Relaxed crystal structures

K2NaLuCl6 (Fm-3m), relaxed in r2SCAN+rVV10:
{"group": "Fm-3m", "cell": {"a": 10.388}, "sites": [["K", "8c", 0.25, 0.25, 0.25], ["Na", "4a", 0, 0, 0], ["Lu", "4b", 0.5, 0.5, 0.5], ["Cl", "24e", 0.2545, 0, 0]]}

KNaSO4 (P3m1), relaxed in r2SCAN+rVV10:
{"group": "P3m1", "cell": {"a": 5.537, "c": 7.098}, "sites": [["Na", "1a", 0, 0, 0], ["K", "1a", 0, 0, 0.4988], ["Na", "1b", "1/3", "2/3", 0.8026], ["K", "1c", "2/3", "1/3", 0.1632], ["S", "1b", "1/3", "2/3", 0.2741], ["S", "1c", "2/3", "1/3", 0.7255], ["O", "1b", "1/3", "2/3", 0.4811], ["O", "1c", "2/3", "1/3", 0.52], ["O", "3d", 0.1883, 0.8117, 0.2004], ["O", "3d", 0.8119, 0.1881, 0.8001]]}

KNaHF (R3m), relaxed in r2SCAN+rVV10:
{"group": "R3m", "cell": {"a": 3.54, "c": 17.788}, "sites": [["Na", "3a", 0, 0, 0], ["K", "3a", 0, 0, 0.4942], ["H", "3a", 0, 0, 0.2595], ["F", "3a", 0, 0, 0.7381]]}

KNa4Cl5 (I4/m), relaxed in r2SCAN+rVV10:
{"group": "I4/m", "cell": {"a": 9.014, "c": 5.775}, "sites": [["K", "2a", 0, 0, 0], ["Na", "8h", 0.1979, 0.3952, 0], ["Cl", "2b", 0, 0, 0.5], ["Cl", "8h", 0.3154, 0.1093, 0]]}

KNa(CN)2 (R-3m), relaxed in r2SCAN+rVV10:
{"group": "R-3m", "cell": {"a": 3.926, "c": 25.511}, "sites": [["Na", "3a", 0, 0, 0], ["K", "3b", 0, 0, 0.5], ["N", "6c", 0, 0, 0.285], ["C", "6c", 0, 0, 0.2392]]}

KNa4Cl5 (C2/m), relaxed in r2SCAN+rVV10:
{"group": "C2/m", "cell": {"a": 13.395, "b": 4.02, "c": 9.941, "beta": 119.49}, "sites": [["K", "2a", 0, 0, 0], ["Na", "4i", 0.2013, 0, 0.7919], ["Na", "4i", 0.4034, 0, 0.5986], ["Cl", "4i", 0.2057, 0, 0.3147], ["Cl", "4i", 0.6101, 0, 0.8879], ["Cl", "2c", 0, 0, 0.5]]}

KNa4Cl5 (I4/m), relaxed in r2SCAN:
{"group": "I4/m", "cell": {"a": 9.08, "c": 5.823}, "sites": [["K", "2a", 0, 0, 0], ["Na", "8h", 0.1977, 0.3958, 0], ["Cl", "2b", 0, 0, 0.5], ["Cl", "8h", 0.3153, 0.1098, 0]]}

KNa4Cl5 (R-3m), relaxed in r2SCAN+rVV10:
{"group": "R-3m", "cell": {"a": 4.016, "c": 99.431}, "sites": [["K", "6c", 0, 0, 0.3531], ["Na", "6c", 0, 0, 0.0555], ["Na", "6c", 0, 0, 0.1508], ["Na", "6c", 0, 0, 0.2461], ["Na", "6c", 0, 0, 0.4524], ["Cl", "3a", 0, 0, 0], ["Cl", "6c", 0, 0, 0.1031], ["Cl", "6c", 0, 0, 0.1984], ["Cl", "6c", 0, 0, 0.2937], ["Cl", "6c", 0, 0, 0.4047], ["Cl", "3b", 0, 0, 0.5]]}

KNa4Cl5 (P63/mmc), relaxed in r2SCAN+rVV10:
{"group": "P6_3/mmc", "cell": {"a": 4.003, "c": 33.337}, "sites": [["K", "2d", "2/3", "1/3", 0.25], ["Na", "4f", "1/3", "2/3", 0.0475], ["Na", "4e", 0, 0, 0.1426], ["Cl", "2a", 0, 0, 0], ["Cl", "4f", "2/3", "1/3", 0.0951], ["Cl", "4f", "1/3", "2/3", 0.1899]]}
